Relaxed structures from a DFT study of interstitial Cl at the 1/2⟨110⟩ 60° dislocation in Ir (Fm-3m)

They can include metastable forms and reference structures, such as a clean host or a free molecule. Learned potentials proposed many of the starting structures, and made any amorphous part.

The defect in the dipole's cell (ClIr630), relaxed in PBEsol with the first 429 atoms held:
631
Lattice="41.2196 0 -0.6772 1.2199 26.5685 0.7014 0 0 8.1259" pbc="T T T"
Ir 24.336 1.26 -0.314
Ir 26.027 3.374 -0.24
Ir 32.51 5.323 -0.163
Ir 27.737 5.492 -0.171
Ir 22.82 5.698 -0.175
Ir 37.247 5.254 -0.142
Ir 34.148 7.5 -0.118
Ir 38.822 7.468 -0.115
Ir 29.502 7.641 -0.119
Ir 24.94 7.872 -0.109
Ir 20.484 8.04 -0.073
Ir 35.735 9.694 -0.085
Ir 40.367 9.702 -0.11
Ir 31.114 9.81 -0.072
Ir 26.536 10.019 -0.053
Ir 16.011 7.983 0.024
Ir 21.998 10.23 -0.01
Ir 28.119 12.183 -0.007
Ir 23.564 12.403 0.025
Ir 17.475 10.246 0.074
Ir 19.005 12.484 0.07
Ir 25.146 14.57 0.064
Ir 15.953 14.682 0.139
Ir 20.551 14.695 0.09
Ir 26.728 16.74 0.107
Ir 22.118 16.889 0.12
Ir 12.946 10.178 0.213
Ir 14.444 12.432 0.158
Ir 11.351 14.57 0.23
Ir 23.715 19.074 0.159
Ir 25.382 21.24 0.206
Ir 11.497 7.925 0.259
Ir 9.859 12.287 0.304
Ir 23.893 25.694 0.313
Ir 8.376 9.992 0.387
Ir 5.27 12.09 0.448
Ir 6.76 14.384 0.36
Ir 2.274 7.549 0.544
Ir 6.922 7.704 0.468
Ir 3.773 9.811 0.503
Ir 3.997 3.19 0.607
Ir 0.762 5.301 0.563
Ir 5.506 5.436 0.586
Ir 7.292 1.122 0.678
Ir 8.803 3.365 0.669
Ir 10.305 5.602 0.677
Ir 12.145 1.304 0.775
Ir 17.028 1.386 0.948
Ir 13.699 3.519 0.879
Ir 21.9 1.357 1.022
Ir 18.641 3.585 1.041
Ir 26.766 1.15 1.052
Ir 28.447 3.265 1.122
Ir 23.597 3.489 1.104
Ir 15.245 5.711 1.092
Ir 34.88 5.274 1.2
Ir 39.614 5.263 1.228
Ir 30.131 5.398 1.186
Ir 25.317 5.599 1.183
Ir 20.22 5.746 1.175
Ir 36.484 7.469 1.239
Ir 41.159 7.496 1.235
Ir 31.819 7.558 1.235
Ir 27.206 7.746 1.238
Ir 18.258 8.008 1.315
Ir 22.705 7.995 1.259
Ir 33.421 9.737 1.276
Ir 38.051 9.682 1.26
Ir 28.818 9.905 1.289
Ir 24.265 10.141 1.319
Ir 30.401 12.073 1.334
Ir 19.733 10.259 1.379
Ir 25.842 12.299 1.363
Ir 21.284 12.469 1.398
Ir 27.432 14.466 1.405
Ir 22.851 14.649 1.43
Ir 6.988 25.452 1.382
Ir 13.752 7.978 1.495
Ir 15.216 10.219 1.49
Ir 16.726 12.467 1.462
Ir 13.652 14.636 1.533
Ir 18.251 14.704 1.465
Ir 24.428 16.827 1.468
Ir 15.171 16.891 1.512
Ir 19.802 16.921 1.481
Ir 12.038 19.034 1.535
Ir 26.037 19 1.513
Ir 16.707 19.131 1.51
Ir 21.382 19.122 1.511
Ir 8.789 21.141 1.481
Ir 13.537 21.285 1.504
Ir 18.272 21.353 1.531
Ir 10.291 23.387 1.456
Ir 15.081 23.522 1.514
Ir 11.82 25.629 1.454
Ir 12.154 12.372 1.579
Ir 9.054 14.484 1.645
Ir 10.546 16.768 1.584
Ir 7.398 18.868 1.626
Ir 23.007 21.306 1.554
Ir 24.653 23.467 1.613
Ir 19.867 23.557 1.579
Ir 16.652 25.742 1.564
Ir 21.483 25.749 1.647
Ir 9.222 7.81 1.74
Ir 10.664 10.097 1.656
Ir 7.565 12.187 1.735
Ir 5.95 16.577 1.71
Ir 26.309 25.604 1.682
Ir 6.079 9.893 1.807
Ir 4.466 14.286 1.794
Ir 1.602 3.119 1.934
Ir 3.131 5.362 1.928
Ir 4.603 7.618 1.871
Ir 1.461 9.747 1.895
Ir 2.972 12.011 1.86
Ir 4.875 1.031 1.997
Ir 6.399 3.274 1.99
Ir 7.892 5.521 1.958
Ir 9.719 1.218 2.072
Ir 11.224 3.461 2.081
Ir 14.583 1.353 2.225
Ir 19.468 1.397 2.347
Ir 16.165 3.555 2.34
Ir 12.782 5.647 2.277
Ir 24.336 1.26 2.395
Ir 21.138 3.581 2.435
Ir 26.027 3.374 2.469
Ir 32.51 5.323 2.546
Ir 27.737 5.492 2.538
Ir 17.706 5.741 2.507
Ir 22.82 5.698 2.534
Ir 37.247 5.254 2.567
Ir 34.148 7.5 2.59
Ir 38.822 7.468 2.594
Ir 29.502 7.641 2.589
Ir 24.94 7.872 2.6
Ir 20.484 8.04 2.636
Ir 35.735 9.694 2.624
Ir 40.367 9.702 2.598
Ir 31.114 9.81 2.636
Ir 16.011 7.983 2.732
Ir 26.536 10.019 2.656
Ir 21.998 10.23 2.698
Ir 28.119 12.183 2.702
Ir 23.564 12.403 2.733
Ir 17.475 10.246 2.783
Ir 19.005 12.484 2.778
Ir 25.146 14.57 2.772
Ir 15.953 14.682 2.848
Ir 20.551 14.695 2.799
Ir 26.728 16.74 2.816
Ir 17.486 16.921 2.847
Ir 22.118 16.889 2.828
Ir 11.166 21.22 2.848
Ir 7.888 23.301 2.78
Ir 12.688 23.464 2.837
Ir 9.407 25.544 2.772
Ir 12.946 10.178 2.922
Ir 14.444 12.432 2.867
Ir 11.351 14.57 2.938
Ir 12.857 16.839 2.896
Ir 9.711 18.96 2.923
Ir 14.371 19.093 2.871
Ir 19.045 19.142 2.863
Ir 23.715 19.074 2.867
Ir 25.382 21.24 2.915
Ir 15.905 21.333 2.87
Ir 20.639 21.343 2.898
Ir 17.475 23.554 2.904
Ir 14.233 25.7 2.857
Ir 11.497 7.925 2.968
Ir 9.859 12.287 3.013
Ir 8.244 16.68 2.993
Ir 22.258 23.529 2.953
Ir 23.893 25.694 3.022
Ir 19.07 25.762 2.969
Ir 8.376 9.992 3.096
Ir 6.76 14.384 3.069
Ir 6.922 7.704 3.177
Ir 3.773 9.811 3.212
Ir 5.27 12.09 3.156
Ir 3.997 3.19 3.316
Ir 0.762 5.301 3.272
Ir 5.506 5.436 3.295
Ir 2.274 7.549 3.253
Ir 7.292 1.122 3.386
Ir 8.803 3.365 3.377
Ir 10.305 5.602 3.386
Ir 12.145 1.304 3.484
Ir 13.699 3.519 3.587
Ir 17.028 1.386 3.657
Ir 21.9 1.357 3.731
Ir 18.641 3.585 3.749
Ir 26.766 1.15 3.761
Ir 28.447 3.265 3.831
Ir 23.597 3.489 3.813
Ir 15.245 5.711 3.801
Ir 34.88 5.274 3.908
Ir 39.614 5.263 3.937
Ir 30.131 5.398 3.894
Ir 25.317 5.599 3.892
Ir 20.22 5.746 3.883
Ir 36.484 7.469 3.947
Ir 41.159 7.496 3.944
Ir 31.819 7.558 3.943
Ir 27.206 7.746 3.947
Ir 18.258 8.008 4.023
Ir 22.705 7.995 3.968
Ir 33.421 9.737 3.985
Ir 38.051 9.682 3.968
Ir 28.818 9.905 3.998
Ir 24.265 10.141 4.028
Ir 30.401 12.073 4.043
Ir 19.733 10.259 4.088
Ir 25.842 12.299 4.071
Ir 21.284 12.469 4.106
Ir 27.432 14.466 4.114
Ir 22.851 14.649 4.139
Ir 6.988 25.452 4.091
Ir 13.752 7.978 4.203
Ir 15.216 10.219 4.199
Ir 16.726 12.467 4.17
Ir 13.652 14.636 4.241
Ir 18.251 14.704 4.174
Ir 24.428 16.827 4.177
Ir 15.171 16.891 4.221
Ir 19.802 16.921 4.19
Ir 12.038 19.034 4.244
Ir 26.037 19 4.222
Ir 16.707 19.132 4.218
Ir 21.382 19.122 4.219
Ir 8.789 21.141 4.19
Ir 13.537 21.285 4.213
Ir 18.272 21.353 4.239
Ir 10.291 23.387 4.164
Ir 15.081 23.522 4.222
Ir 11.82 25.629 4.163
Ir 12.154 12.372 4.288
Ir 10.546 16.768 4.292
Ir 7.398 18.868 4.335
Ir 23.007 21.306 4.263
Ir 24.653 23.467 4.322
Ir 19.867 23.557 4.287
Ir 16.652 25.742 4.273
Ir 9.222 7.81 4.449
Ir 10.664 10.097 4.365
Ir 7.565 12.187 4.444
Ir 9.054 14.484 4.353
Ir 5.95 16.577 4.419
Ir 26.309 25.604 4.39
Ir 21.483 25.749 4.355
Ir 6.079 9.893 4.516
Ir 4.466 14.286 4.503
Ir 1.602 3.119 4.642
Ir 3.131 5.362 4.637
Ir 4.603 7.618 4.579
Ir 1.461 9.747 4.604
Ir 2.972 12.011 4.569
Ir 4.875 1.031 4.705
Ir 6.399 3.274 4.699
Ir 7.892 5.521 4.667
Ir 9.719 1.218 4.78
Ir 11.224 3.461 4.79
Ir 14.583 1.353 4.933
Ir 16.165 3.555 5.048
Ir 12.782 5.647 4.985
Ir 24.336 1.26 5.103
Ir 19.468 1.397 5.056
Ir 21.138 3.581 5.144
Ir 26.027 3.374 5.178
Ir 27.737 5.492 5.246
Ir 17.706 5.741 5.216
Ir 22.82 5.698 5.243
Ir 32.51 5.323 5.254
Ir 37.247 5.254 5.275
Ir 34.148 7.5 5.299
Ir 38.822 7.468 5.302
Ir 29.502 7.641 5.298
Ir 24.94 7.872 5.308
Ir 20.484 8.04 5.344
Ir 35.735 9.694 5.333
Ir 40.367 9.702 5.307
Ir 31.114 9.81 5.345
Ir 16.011 7.983 5.441
Ir 26.536 10.019 5.365
Ir 21.998 10.23 5.407
Ir 28.119 12.183 5.411
Ir 23.564 12.403 5.442
Ir 17.475 10.246 5.492
Ir 19.005 12.484 5.487
Ir 25.146 14.57 5.481
Ir 20.551 14.695 5.508
Ir 26.728 16.74 5.525
Ir 22.118 16.889 5.537
Ir 7.888 23.301 5.489
Ir 12.688 23.464 5.546
Ir 9.407 25.544 5.481
Ir 12.946 10.178 5.63
Ir 14.444 12.432 5.576
Ir 11.351 14.57 5.647
Ir 15.953 14.682 5.556
Ir 12.857 16.839 5.605
Ir 17.486 16.921 5.556
Ir 9.711 18.96 5.631
Ir 14.371 19.093 5.58
Ir 19.045 19.142 5.572
Ir 23.715 19.074 5.576
Ir 11.166 21.22 5.557
Ir 25.382 21.24 5.623
Ir 15.905 21.333 5.579
Ir 20.639 21.343 5.607
Ir 17.475 23.554 5.613
Ir 14.233 25.7 5.565
Ir 11.497 7.925 5.676
Ir 9.859 12.287 5.722
Ir 8.244 16.68 5.702
Ir 22.258 23.529 5.662
Ir 23.893 25.694 5.73
Ir 19.07 25.762 5.678
Ir 8.376 9.992 5.804
Ir 6.76 14.384 5.778
Ir 6.922 7.704 5.885
Ir 3.773 9.811 5.921
Ir 5.27 12.09 5.865
Ir 3.997 3.19 6.024
Ir 0.762 5.301 5.981
Ir 5.506 5.436 6.003
Ir 2.274 7.549 5.961
Ir 7.292 1.122 6.095
Ir 8.803 3.365 6.086
Ir 10.305 5.602 6.094
Ir 12.145 1.304 6.192
Ir 13.699 3.519 6.296
Ir 17.028 1.386 6.366
Ir 21.9 1.357 6.439
Ir 26.766 1.15 6.47
Ir 28.447 3.265 6.539
Ir 23.597 3.489 6.521
Ir 18.641 3.585 6.458
Ir 15.245 5.711 6.509
Ir 34.88 5.274 6.617
Ir 39.614 5.263 6.645
Ir 30.131 5.398 6.603
Ir 25.317 5.599 6.6
Ir 20.22 5.746 6.592
Ir 36.484 7.469 6.656
Ir 41.159 7.496 6.652
Ir 31.819 7.558 6.652
Ir 27.206 7.746 6.655
Ir 18.258 8.008 6.732
Ir 22.705 7.995 6.677
Ir 33.421 9.737 6.694
Ir 38.051 9.682 6.677
Ir 28.818 9.905 6.707
Ir 24.265 10.141 6.737
Ir 19.733 10.259 6.796
Ir 30.401 12.073 6.752
Ir 25.842 12.299 6.78
Ir 21.284 12.469 6.815
Ir 27.432 14.466 6.823
Ir 22.851 14.649 6.848
Ir 6.988 25.452 6.799
Ir 13.752 7.978 6.912
Ir 15.216 10.219 6.908
Ir 16.726 12.467 6.879
Ir 18.251 14.704 6.882
Ir 24.428 16.827 6.886
Ir 15.171 16.891 6.929
Ir 19.802 16.921 6.899
Ir 26.037 19 6.931
Ir 16.707 19.132 6.927
Ir 21.382 19.122 6.928
Ir 8.789 21.141 6.899
Ir 13.537 21.285 6.922
Ir 18.272 21.353 6.948
Ir 10.291 23.387 6.873
Ir 15.081 23.522 6.931
Ir 11.82 25.629 6.871
Ir 12.154 12.372 6.997
Ir 13.652 14.636 6.95
Ir 10.546 16.768 7.001
Ir 7.398 18.868 7.043
Ir 12.038 19.034 6.952
Ir 23.007 21.306 6.971
Ir 24.653 23.467 7.03
Ir 19.867 23.557 6.996
Ir 16.652 25.742 6.982
Ir 10.664 10.097 7.074
Ir 9.054 14.484 7.062
Ir 5.95 16.577 7.128
Ir 26.309 25.604 7.099
Ir 21.483 25.749 7.064
Ir 9.222 7.81 7.158
Ir 6.079 9.893 7.224
Ir 7.565 12.187 7.153
Ir 4.466 14.286 7.211
Ir 3.131 5.362 7.346
Ir 4.603 7.618 7.288
Ir 1.461 9.747 7.313
Ir 2.972 12.011 7.277
Ir 4.875 1.031 7.414
Ir 1.602 3.119 7.351
Ir 6.399 3.274 7.407
Ir 7.892 5.521 7.376
Ir 9.719 1.218 7.489
Ir 11.224 3.461 7.498
Ir 14.583 1.353 7.642
Ir 12.782 5.647 7.694
Ir 19.468 1.397 7.765
Ir 16.165 3.555 7.757
Ir 21.138 3.581 7.852
Ir 17.706 5.741 7.925
Ir 7.888 23.301 8.198
Ir 9.407 25.544 8.19
Ir 12.857 16.839 8.313
Ir 17.486 16.921 8.265
Ir 9.711 18.96 8.34
Ir 14.371 19.093 8.289
Ir 19.045 19.142 8.28
Ir 11.166 21.22 8.266
Ir 15.905 21.333 8.287
Ir 20.639 21.343 8.316
Ir 12.688 23.464 8.254
Ir 17.475 23.554 8.321
Ir 14.233 25.7 8.274
Ir 8.244 16.68 8.411
Ir 22.258 23.529 8.371
Ir 19.07 25.762 8.387
Ir 29.18 1.057 -0.286
Ir 34.015 0.864 -0.228
Ir 30.855 3.179 -0.218
Ir 40.332 16.319 -0.163
Ir 38.865 0.819 -0.074
Ir 35.656 3.022 -0.148
Ir 40.431 3.067 -0.092
Ir 37.287 11.881 -0.084
Ir 38.828 14.07 -0.1
Ir 37.343 18.418 -0.11
Ir 32.685 11.978 -0.041
Ir 34.253 14.146 -0.024
Ir 29.704 14.35 0.028
Ir 35.803 16.293 -0.027
Ir 31.283 16.523 0.059
Ir 32.882 18.672 0.101
Ir 28.34 18.902 0.149
Ir 34.62 20.759 0.196
Ir 30.017 21.054 0.201
Ir 31.81 23.194 0.281
Ir 36.826 23.191 0.348
Ir 27.03 23.388 0.264
Ir 28.715 25.511 0.337
Ir 3.658 16.494 0.392
Cl 37.031 20.901 0.392
Ir 33.533 25.301 0.371
Ir 0.676 11.941 0.533
Ir 2.178 14.212 0.471
Ir 2.479 0.968 0.638
Ir 38.618 25.116 0.661
Ir 41.973 23.078 0.764
Ir 40.683 20.811 0.88
Ir 31.595 0.958 1.085
Ir 36.453 0.771 1.229
Ir 38.041 3.025 1.242
Ir 33.26 3.091 1.158
Ir 39.596 11.891 1.243
Ir 41.112 14.142 1.202
Ir 39.505 18.517 1.193
Ir 34.981 11.911 1.294
Ir 36.532 14.077 1.299
Ir 38.064 16.262 1.26
Ir 31.976 14.245 1.359
Ir 33.539 16.385 1.377
Ir 29.013 16.635 1.441
Ir 35.121 18.511 1.399
Ir 2.206 25.313 1.382
Ir 30.625 18.797 1.486
Ir 4.119 20.972 1.545
Ir 32.342 20.95 1.55
Ir 5.519 23.225 1.452
Ir 27.701 21.155 1.563
Ir 34.283 23.067 1.638
Ir 29.405 23.292 1.627
Ir 2.809 18.682 1.706
Ir 31.12 25.41 1.706
Ir 1.381 16.41 1.796
Ir 35.969 25.196 1.769
Ir 0.073 0.9 1.986
Ir 39.606 22.976 2.119
Ir 41.022 25.237 2.052
Ir 38.485 20.66 2.308
Ir 29.179 1.057 2.423
Ir 41.758 18.603 2.444
Ir 34.021 0.86 2.475
Ir 30.856 3.177 2.491
Ir 40.33 16.325 2.542
Ir 38.859 0.819 2.638
Ir 35.656 3.024 2.561
Ir 40.429 3.067 2.62
Ir 37.288 11.88 2.626
Ir 38.821 14.085 2.603
Ir 32.684 11.978 2.668
Ir 34.245 14.134 2.687
Ir 29.704 14.352 2.737
Ir 35.794 16.282 2.688
Ir 37.304 18.426 2.65
Ir 4.602 25.386 2.749
Ir 31.287 16.525 2.77
Ir 32.897 18.687 2.809
Ir 3.148 23.158 2.805
Ir 28.339 18.904 2.857
Ir 34.619 20.818 2.901
Ir 1.796 20.9 2.91
Ir 6.465 21.053 2.877
Ir 30.041 21.058 2.912
Ir 5.09 18.777 3.01
Ir 37 23.015 3.04
Ir 31.824 23.194 2.981
Ir 27.028 23.388 2.976
Ir 28.709 25.511 3.046
Ir 3.659 16.493 3.101
Ir 33.548 25.302 3.071
Ir 0.677 11.94 3.24
Ir 2.181 14.208 3.18
Ir 2.482 0.97 3.35
Ir 38.573 25.123 3.361
Ir 42.013 23.082 3.485
Ir 40.709 20.83 3.588
Ir 31.598 0.958 3.791
Ir 36.453 0.78 3.937
Ir 33.254 3.104 3.866
Ir 41.111 14.143 3.906
Ir 39.527 18.523 3.879
Ir 38.039 3.025 3.952
Ir 34.981 11.911 4.005
Ir 39.596 11.891 3.95
Ir 36.534 14.074 4.005
Ir 38.064 16.265 3.976
Ir 31.975 14.244 4.068
Ir 33.55 16.417 4.09
Ir 29.013 16.636 4.149
Ir 35.141 18.588 4.122
Ir 2.208 25.318 4.094
Ir 30.623 18.793 4.191
Ir 4.121 20.978 4.245
Ir 5.531 23.224 4.16
Ir 36.861 20.699 4.251
Ir 32.338 20.948 4.26
Ir 27.702 21.155 4.268
Ir 34.265 23.085 4.334
Ir 29.425 23.294 4.333
Ir 2.803 18.689 4.413
Ir 31.131 25.411 4.411
Ir 1.38 16.408 4.505
Ir 36.011 25.196 4.462
Ir 0.043 0.873 4.694
Ir 39.259 22.799 4.823
Ir 40.938 25.157 4.764
Ir 29.179 1.057 5.13
Ir 41.758 18.602 5.15
Ir 34.021 0.867 5.175
Ir 30.856 3.176 5.2
Ir 40.329 16.335 5.246
Ir 38.84 0.795 5.344
Ir 35.654 3.027 5.269
Ir 40.419 3.056 5.326
Ir 37.289 11.878 5.334
Ir 38.824 14.084 5.312
Ir 32.686 11.981 5.377
Ir 34.254 14.154 5.391
Ir 29.704 14.353 5.446
Ir 35.808 16.309 5.399
Ir 37.36 18.469 5.373
Ir 31.284 16.521 5.477
Ir 32.888 18.686 5.52
Ir 3.156 23.158 5.515
Ir 4.61 25.385 5.458
Ir 28.339 18.905 5.566
Ir 34.641 20.83 5.631
Ir 1.796 20.904 5.628
Ir 6.46 21.053 5.585
Ir 30.039 21.056 5.619
Ir 5.087 18.778 5.718
Ir 31.819 23.192 5.692
Ir 27.033 23.388 5.684
Ir 3.658 16.495 5.81
Ir 36.59 22.924 5.763
Ir 33.546 25.307 5.781
Ir 28.713 25.511 5.754
Ir 0.676 11.942 5.948
Ir 2.179 14.211 5.888
Ir 2.479 0.967 6.057
Ir 38.463 25.079 6.065
Ir 41.992 23.072 6.184
Ir 40.714 20.797 6.289
Ir 38.179 20.879 6.424
Ir 31.595 0.96 6.502
Ir 36.44 0.759 6.649
Ir 33.261 3.091 6.573
Ir 41.113 14.129 6.611
Ir 39.541 18.494 6.611
Ir 38.037 3.021 6.661
Ir 34.981 11.912 6.711
Ir 39.596 11.889 6.658
Ir 36.535 14.079 6.712
Ir 38.077 16.247 6.676
Ir 31.978 14.248 6.774
Ir 33.542 16.398 6.794
Ir 35.119 18.554 6.833
Ir 2.198 25.314 6.797
Ir 29.011 16.634 6.858
Ir 30.62 18.795 6.899
Ir 5.533 23.227 6.868
Ir 4.142 20.974 6.964
Ir 32.345 20.951 6.983
Ir 27.7 21.155 6.977
Ir 29.428 23.293 7.042
Ir 2.797 18.698 7.122
Ir 34.233 23.065 7.063
Ir 35.915 25.207 7.15
Ir 31.128 25.414 7.121
Ir 1.377 16.412 7.214
Ir 0.059 0.887 7.399
Ir 39.575 22.918 7.541
Ir 40.991 25.212 7.451
Ir 41.756 18.607 7.877
Ir 3.159 23.157 8.22
Ir 4.607 25.387 8.163
Ir 1.792 20.91 8.316
Ir 6.465 21.054 8.295
Ir 5.087 18.78 8.426
